Relaxed structures from a DFT study of these cases:
- an O vacancy near the interface of amorphous Al2O3 on amorphous InGaZn4O7
- an O vacancy with added H near the interface of amorphous Al2O3 on amorphous InGaZn4O7

They can include metastable forms and reference structures, such as a clean host or a free molecule. Learned potentials proposed many of the starting structures, and made any amorphous part.

A periodic cell (Al52Ga11In11O155Zn44), relaxed in r2SCAN:
273
Lattice="11 0 0 0 11 0 0 0 25.5228" pbc="T T T"
Al 3.637 1.334 0.045
O 5.523 3.871 0.15
Zn 3.576 4.378 0.057
Zn 0.561 1.298 0.239
O 8.576 7.741 0.169
Al 10.707 4.548 0.361
Zn 2.243 6.977 0.435
Zn 10.527 7.881 0.435
Zn 5.099 8.61 0.41
Ga 6.66 0.486 0.501
O 7.027 9.717 0.599
In 7.576 5.795 0.676
O 3.22 8.839 0.804
Zn 8.613 2.297 1.426
O 3.004 5.573 1.45
O 6.016 7.177 1.451
O 3.946 1.859 1.696
O 10.405 1.524 1.826
O 7.721 3.968 2.047
O 6.873 1.35 2.104
O 10.861 4.442 2.146
O 0.888 7.577 2.064
In 7.751 8.427 2.149
In 5.665 3.17 2.26
Zn 4.479 6.463 2.415
O 8.714 6.568 2.531
Zn 1.371 5.655 2.61
Zn 2.366 8.884 2.656
Zn 10.688 10.876 2.821
Ga 3.035 0.929 3.04
O 9.526 9.324 3.011
O 1.648 10.661 3.024
Zn 0.323 2.743 3.176
O 4.842 4.822 3.393
Zn 10.493 7.636 3.492
In 8.936 4.789 3.614
O 3.784 7.857 3.623
O 6.956 9.539 3.711
O 4.389 10.887 3.738
Zn 6.315 0.507 3.769
O 2.144 2.395 3.813
O 5.388 2.37 4.33
Zn 5.214 8.935 4.439
O 1.925 5.433 4.488
O 10.153 3.321 4.705
Ga 8.66 9.993 4.676
O 10.273 0.14 4.816
In 3.384 3.813 4.75
O 0.945 8.366 4.79
Zn 5.716 5.731 4.876
O 9.901 6.338 5.043
Zn 2.596 7.258 5.08
O 7.537 4.964 5.231
Zn 1.055 10.327 5.185
O 7.652 0.456 5.373
Zn 4.329 0.602 5.589
O 6.339 7.366 5.594
In 0.317 4.806 5.786
Zn 9.419 1.639 5.86
In 6.495 3.113 5.947
Ga 8.122 6.82 5.922
O 8.872 8.668 5.97
O 2.486 0.316 6.118
O 4.795 4.485 6.186
O 4.947 9.762 6.197
In 10.794 7.976 6.545
O 1.881 3.595 6.661
O 3.28 7.667 6.838
Zn 1.464 1.683 6.887
Zn 6.584 10.732 6.866
O 5.445 1.469 7.042
O 8.137 2.603 7.132
Zn 5.332 8.1 7.236
O 0.853 9.543 7.349
Zn 2.924 9.622 7.276
O 10.662 1.547 7.523
O 0.529 6.193 7.455
O 8.595 6.73 7.754
Zn 4.631 5.037 8.006
Zn 2.318 6.763 8.211
O 6.613 9.563 8.398
Zn 4.186 1.153 8.497
Zn 9.655 2.912 8.535
Ga 1.927 3.809 8.53
O 5.541 6.674 8.548
Zn 0.008 10.856 8.471
Zn 6.929 2.171 8.617
Zn 10.126 5.748 8.885
O 3.815 10.291 8.908
O 2.573 2.132 8.962
O 5.868 3.875 8.988
Zn 7.18 5.584 9.019
In 8.251 8.456 8.969
O 3.056 5.087 9.191
O 0.317 3.982 9.383
O 8.703 4.474 9.404
O 9.426 10.105 9.489
O 5.601 1.357 9.922
O 2.356 7.628 9.885
O 8.492 2.03 10.023
Zn 5.632 10.256 10.091
O 1.088 10.914 10.106
O 10.36 7.155 10.244
O 7.444 7.147 10.406
Zn 5.444 7.31 10.386
Ga 5.371 3.063 10.621
In 2.763 9.563 10.59
Ga 8.494 0.322 10.664
In 2.066 1.61 10.943
Ga 1.011 7.197 11.021
Ga 8.399 3.651 11.15
Zn 10.685 9.776 11.097
Zn 3.393 5.189 11.222
O 4.685 8.867 11.243
Zn 0.317 4.38 11.296
O 7.14 10.356 11.317
O 3.787 3.188 11.617
O 6.648 3.93 11.599
Zn 8.866 7.051 11.701
O 9.823 0.286 11.94
O 9.578 4.961 11.87
O 3.023 0.115 12.035
O 4.888 6.165 11.971
O 1.119 8.77 11.975
O 1.617 5.728 12.064
O 0.709 2.679 12.188
O 9.342 8.74 12.618
Ga 10.18 1.752 12.867
O 8.549 2.567 12.854
Zn 6.422 5.391 12.875
Zn 4.712 7.908 12.975
Zn 7.674 9.669 13.02
Zn 4.058 2.923 13.587
O 7.98 6.463 13.562
Zn 10.989 8.679 13.568
Zn 9.672 5.547 13.713
Al 2.914 10.974 13.746
Al 1.932 6.052 13.938
O 2.954 7.491 13.864
O 6.275 8.386 14.142
Zn 1.391 2.794 14.169
O 2.723 4.396 14.165
O 0.168 6.794 14.164
O 2.84 1.564 14.315
O 10.972 1.394 14.44
Ga 8.085 3.204 14.545
O 6.611 4.303 14.491
O 4.107 9.877 14.489
O 1.507 9.936 14.627
O 7.188 10.681 14.639
O 9.855 3.96 14.754
Al 7.573 7.436 15.011
Al 2.879 8.718 15.083
O 5.119 2.328 15.234
Al 5.769 9.802 15.294
Al 0.352 0.11 15.519
O 1.68 5.976 15.831
O 9.173 7.804 15.836
O 8.028 1.944 15.891
O 9.75 10.414 15.889
Al 8.159 0.225 15.961
Al 2.9 4.567 16.035
O 4.353 5.766 15.997
Al 0.076 6.827 16.002
Al 5.996 4.915 16.062
O 1.42 3.337 16.195
O 4.652 3.428 16.168
Al 10.721 3.954 16.281
O 6.868 6.466 16.286
O 5.304 0.02 16.642
O 3.189 8.286 16.711
O 6.529 8.902 16.709
O 10.199 5.571 16.866
O 0.91 0.608 17.015
Al 4.92 1.714 16.965
O 0.429 8.329 16.953
Al 9.77 9.014 16.967
O 7.476 4.213 17.062
O 9.912 2.959 17.392
Al 1.659 2.055 17.474
Al 3.607 6.497 17.482
Al 8.014 2.557 17.614
O 7.795 0.022 17.728
Al 8.625 5.383 17.712
O 3.345 1.567 17.828
O 3.065 4.72 17.849
Al 6.485 7.475 17.841
Al 1.912 8.602 17.971
Al 6.15 10.235 18.023
O 6.182 2.33 18.137
O 5.099 6.509 18.466
O 7.81 6.619 18.671
O 2.444 7.114 18.671
O 9.505 9.412 18.669
O 2.28 10.079 18.801
O 1.164 2.932 18.917
O 5.971 8.803 19.084
Al 3.384 0.406 19.208
O 8.796 1.903 19.166
Al 10.236 3.069 19.189
O 9.192 4.566 19.245
Al 8.963 0.138 19.262
O 5.135 0.149 19.353
Al 2.53 4.163 19.439
Al 5.758 3.059 19.682
O 0.779 8.436 20.015
O 3.958 3.088 20.059
O 6.48 4.648 20.079
O 1.173 5.255 20.083
Al 5.238 5.894 20.122
Al 10.038 8.491 20.073
O 10.702 0.251 20.242
Al 8.195 5.625 20.256
Al 2.08 6.9 20.374
Al 1.225 10.172 20.386
O 9.412 6.973 20.522
O 3.599 5.562 20.643
Al 5.053 8.622 20.591
O 7.768 10.762 20.559
O 2.482 0.449 20.761
Al 6.126 0.335 20.913
O 10.609 2.992 20.979
O 3.322 8.311 20.986
O 5.923 2.068 21.133
O 5.892 7.141 21.202
Al 0.627 4.339 21.456
Al 10.783 1.387 21.694
O 9.574 9.187 21.651
O 5.314 9.953 21.68
Al 4.264 2.63 21.83
O 2.242 3.724 22.061
O 8.375 5.569 22.091
O 1.845 6.625 22.156
Al 9.066 7.303 22.233
Al 8.422 10.454 22.235
O 0.984 10.056 22.317
O 9.254 1.103 22.514
Al 3.322 5.311 22.535
Al 2.389 0.304 22.565
O 3.998 1.129 22.747
O 4.752 4.079 22.793
Al 2.993 8.057 22.773
O 1.103 1.582 22.946
O 6.851 0.315 22.969
O 10.809 4.802 22.968
O 7.651 7.968 23
Al 6.001 7.216 23.106
O 4.236 6.816 23.158
O 10.474 7.495 23.303
O 7.579 3.368 23.386
Al 8.985 4.564 23.368
Al 10.652 9.313 23.381
Al 5.082 10.542 23.402
Al 7.921 1.648 23.543
O 3.271 9.833 23.491
Al 0.85 6.338 23.691
Al 1.68 3.228 23.793
O 8.989 9.941 23.902
Al 6.063 4.207 23.997
O 2.301 5.069 24.092
O 5.769 8.852 24.119
O 6.557 5.873 24.214
O 1.971 7.843 24.252
Al 7.724 8.886 24.578
O 3.076 2.72 24.737
Al 2.145 9.56 25.034
O 5.064 0.396 25.078
O 0.431 3.132 25.116
O 9.097 4.701 25.14
O 0.324 9.534 25.081
O 8.027 1.46 25.265
O 0.358 6.117 25.436
O 2.195 0.312 25.505
